Relaxed structures from a DFT study of the Si vacancy on Si-terminated fluorite NiSi2(311)

They can include metastable forms and reference structures, such as a clean host or a free molecule. Learned potentials proposed many of the starting structures, and made any amorphous part.

A slab (Ni25Si59), relaxed in r2SCAN with the first 35 atoms held:
84
Lattice="9.5214 -6.3158 0 9.5214 6.3158 0 0 0 24" pbc="T T F"
Si 1.904 0.574 6.5
Si 5.713 0.574 6.5
Si 9.521 0.574 6.5
Si 13.33 0.574 6.5
Si 17.139 0.574 6.5
Si 3.809 -1.148 7.312
Si 7.617 -1.148 7.312
Si 11.426 -1.148 7.312
Si 15.234 -1.148 7.312
Si 9.521 5.167 7.312
Ni 9.521 -5.167 7.718
Ni 3.809 1.148 7.718
Ni 7.617 1.148 7.718
Ni 11.426 1.148 7.718
Ni 15.234 1.148 7.718
Si 5.713 -2.871 8.124
Si 9.521 -2.871 8.124
Si 13.33 -2.871 8.124
Si 7.617 3.445 8.124
Si 11.426 3.445 8.124
Si 7.617 -4.593 8.936
Si 11.426 -4.593 8.936
Si 5.713 1.723 8.936
Si 9.521 1.723 8.936
Si 13.33 1.723 8.936
Ni 3.808 -2.297 9.342
Ni 7.617 -2.297 9.342
Ni 11.426 -2.297 9.342
Ni 15.234 -2.297 9.342
Ni 9.521 4.019 9.342
Si 0 0 9.748
Si 3.808 0 9.748
Si 7.617 0 9.748
Si 11.426 0 9.748
Si 15.234 0 9.748
Si 9.526 -1.76 10.538
Si 13.325 -1.76 10.538
Si 11.426 4.554 10.544
Si 5.711 -1.802 10.606
Si 7.619 4.513 10.606
Ni 1.904 0.509 10.952
Ni 5.709 0.522 10.961
Ni 9.526 0.534 10.955
Ni 13.325 0.534 10.955
Ni 17.143 0.522 10.961
Si 11.426 -3.505 11.312
Si 7.606 -3.487 11.367
Si 5.724 2.829 11.367
Si 9.51 2.834 11.355
Si 13.341 2.833 11.355
Si 9.543 -5.25 12.203
Si 7.622 1.016 12.214
Si 15.23 1.016 12.213
Si 3.787 1.066 12.203
Si 11.426 1.077 12.203
Ni 11.426 3.362 12.448
Ni 9.556 -2.957 12.451
Ni 13.296 -2.958 12.452
Ni 5.703 -3.018 12.629
Ni 7.628 3.299 12.629
Si 5.713 -0.707 12.977
Si 9.563 -0.702 12.972
Si 13.288 -0.702 12.971
Si 17.138 -0.706 12.977
Si 1.904 -0.648 13.067
Si 7.688 -2.53 13.892
Si 11.426 -2.475 13.946
Si 15.163 -2.531 13.893
Si 3.727 -2.397 13.89
Si 9.604 3.92 13.89
Ni 7.641 -0.256 14.098
Ni 15.209 -0.257 14.097
Ni 3.87 -0.068 14.149
Ni 11.426 -0.049 14.208
Ni 9.46 6.25 14.151
Si 9.503 -4.043 14.561
Si 3.829 2.27 14.562
Si 11.427 2.315 14.582
Si 7.6 2.079 14.699
Si 15.252 2.079 14.698
Si 5.784 0.454 15.269
Si 9.46 0.517 15.284
Si 13.391 0.518 15.285
Si 17.066 0.451 15.27

A slab (Ni25Si59), relaxed in r2SCAN with the first 35 atoms held:
84
Lattice="9.5214 -6.3158 0 9.5214 6.3158 0 0 0 24" pbc="T T F"
Si 1.904 0.574 6.5
Si 5.713 0.574 6.5
Si 9.521 0.574 6.5
Si 13.33 0.574 6.5
Si 17.139 0.574 6.5
Si 3.809 -1.148 7.312
Si 7.617 -1.148 7.312
Si 11.426 -1.148 7.312
Si 15.234 -1.148 7.312
Si 9.521 5.167 7.312
Ni 9.521 -5.167 7.718
Ni 3.809 1.148 7.718
Ni 7.617 1.148 7.718
Ni 11.426 1.148 7.718
Ni 15.234 1.148 7.718
Si 5.713 -2.871 8.124
Si 9.521 -2.871 8.124
Si 13.33 -2.871 8.124
Si 7.617 3.445 8.124
Si 11.426 3.445 8.124
Si 7.617 -4.593 8.936
Si 11.426 -4.593 8.936
Si 5.713 1.723 8.936
Si 9.521 1.723 8.936
Si 13.33 1.723 8.936
Ni 3.808 -2.297 9.342
Ni 7.617 -2.297 9.342
Ni 11.426 -2.297 9.342
Ni 15.234 -2.297 9.342
Ni 9.521 4.019 9.342
Si 0 0 9.748
Si 3.808 0 9.748
Si 7.617 0 9.748
Si 11.426 0 9.748
Si 15.234 0 9.748
Si 5.708 -1.767 10.548
Si 11.43 4.548 10.548
Si 9.517 -1.792 10.566
Si 13.33 -1.782 10.588
Si 7.622 4.524 10.565
Ni 1.916 0.537 10.944
Ni 5.701 0.537 10.944
Ni 9.522 0.512 10.956
Ni 13.33 0.519 10.964
Ni 17.138 0.512 10.956
Si 7.611 -3.495 11.338
Si 9.527 2.821 11.338
Si 13.33 2.82 11.321
Si 11.448 -3.487 11.389
Si 5.69 2.829 11.389
Si 9.531 -5.284 12.195
Si 7.607 1.032 12.195
Si 11.418 1.059 12.194
Si 15.242 1.059 12.194
Si 3.809 1.088 12.297
Ni 5.696 -2.983 12.477
Ni 9.494 -2.994 12.527
Ni 7.644 3.322 12.526
Ni 11.443 3.333 12.477
Ni 13.33 -2.92 12.598
Si 1.929 -0.705 12.944
Si 5.688 -0.704 12.944
Si 9.542 -0.707 12.986
Si 17.118 -0.707 12.986
Si 13.33 -0.648 13.023
Si 11.399 -2.399 13.839
Si 15.261 -2.399 13.839
Si 3.809 -2.493 13.917
Si 7.583 -2.495 13.888
Si 9.555 3.82 13.888
Ni 7.616 -0.204 14.114
Ni 9.523 6.111 14.114
Ni 3.809 -0.192 14.173
Ni 11.399 -0.055 14.178
Ni 15.261 -0.054 14.179
Si 9.61 -4.146 14.618
Si 7.529 2.17 14.618
Si 11.421 2.28 14.613
Si 15.239 2.281 14.612
Si 1.908 0.436 15.197
Si 5.709 0.435 15.197
Si 9.445 0.596 15.262
Si 13.33 0.602 15.273
Si 17.216 0.596 15.262

A slab (Ni25Si59), relaxed in r2SCAN with the first 35 atoms held:
84
Lattice="9.5214 -6.3158 0 9.5214 6.3158 0 0 0 24" pbc="T T F"
Si 1.904 0.574 6.5
Si 5.713 0.574 6.5
Si 9.521 0.574 6.5
Si 13.33 0.574 6.5
Si 17.139 0.574 6.5
Si 3.809 -1.148 7.312
Si 7.617 -1.148 7.312
Si 11.426 -1.148 7.312
Si 15.234 -1.148 7.312
Si 9.521 5.167 7.312
Ni 9.521 -5.167 7.718
Ni 3.809 1.148 7.718
Ni 7.617 1.148 7.718
Ni 11.426 1.148 7.718
Ni 15.234 1.148 7.718
Si 5.713 -2.871 8.124
Si 9.521 -2.871 8.124
Si 13.33 -2.871 8.124
Si 7.617 3.445 8.124
Si 11.426 3.445 8.124
Si 7.617 -4.593 8.936
Si 11.426 -4.593 8.936
Si 5.713 1.723 8.936
Si 9.521 1.723 8.936
Si 13.33 1.723 8.936
Ni 3.808 -2.297 9.342
Ni 7.617 -2.297 9.342
Ni 11.426 -2.297 9.342
Ni 15.234 -2.297 9.342
Ni 9.521 4.019 9.342
Si 0 0 9.748
Si 3.808 0 9.748
Si 7.617 0 9.748
Si 11.426 0 9.748
Si 15.234 0 9.748
Si 5.706 -1.755 10.538
Si 11.433 4.561 10.538
Si 9.518 -1.807 10.583
Si 13.33 -1.783 10.607
Si 7.621 4.509 10.583
Ni 13.33 0.536 10.927
Ni 1.919 0.551 10.947
Ni 5.698 0.551 10.947
Ni 9.528 0.5 10.97
Ni 17.131 0.5 10.97
Si 7.609 -3.501 11.328
Si 9.529 2.815 11.328
Si 13.33 2.826 11.313
Si 11.453 -3.48 11.407
Si 5.686 2.835 11.407
Si 9.531 -5.297 12.204
Si 7.607 1.018 12.204
Si 11.421 1.059 12.215
Si 15.238 1.059 12.216
Si 3.808 1.086 12.323
Ni 5.696 -2.985 12.44
Ni 11.443 3.331 12.44
Ni 9.466 -3.015 12.555
Ni 7.672 3.3 12.555
Ni 13.33 -2.887 12.66
Si 1.933 -0.726 12.932
Si 5.683 -0.727 12.932
Si 13.329 -0.53 12.913
Si 9.536 -0.717 12.997
Si 17.122 -0.717 12.997
Si 7.541 -2.53 13.91
Si 11.315 -2.49 13.889
Si 5.824 3.823 13.889
Si 9.598 3.786 13.91
Si 13.33 3.748 13.974
Ni 7.598 -0.237 14.111
Ni 9.539 6.08 14.111
Ni 3.808 -0.246 14.172
Ni 11.389 -0.097 14.18
Ni 15.269 -0.098 14.181
Si 11.402 2.262 14.563
Si 15.257 2.261 14.563
Si 9.572 -4.204 14.653
Si 7.567 2.111 14.653
Si 13.331 -1.674 15.029
Si 1.922 0.373 15.2
Si 5.694 0.374 15.199
Si 9.437 0.461 15.303
Si 17.221 0.461 15.302
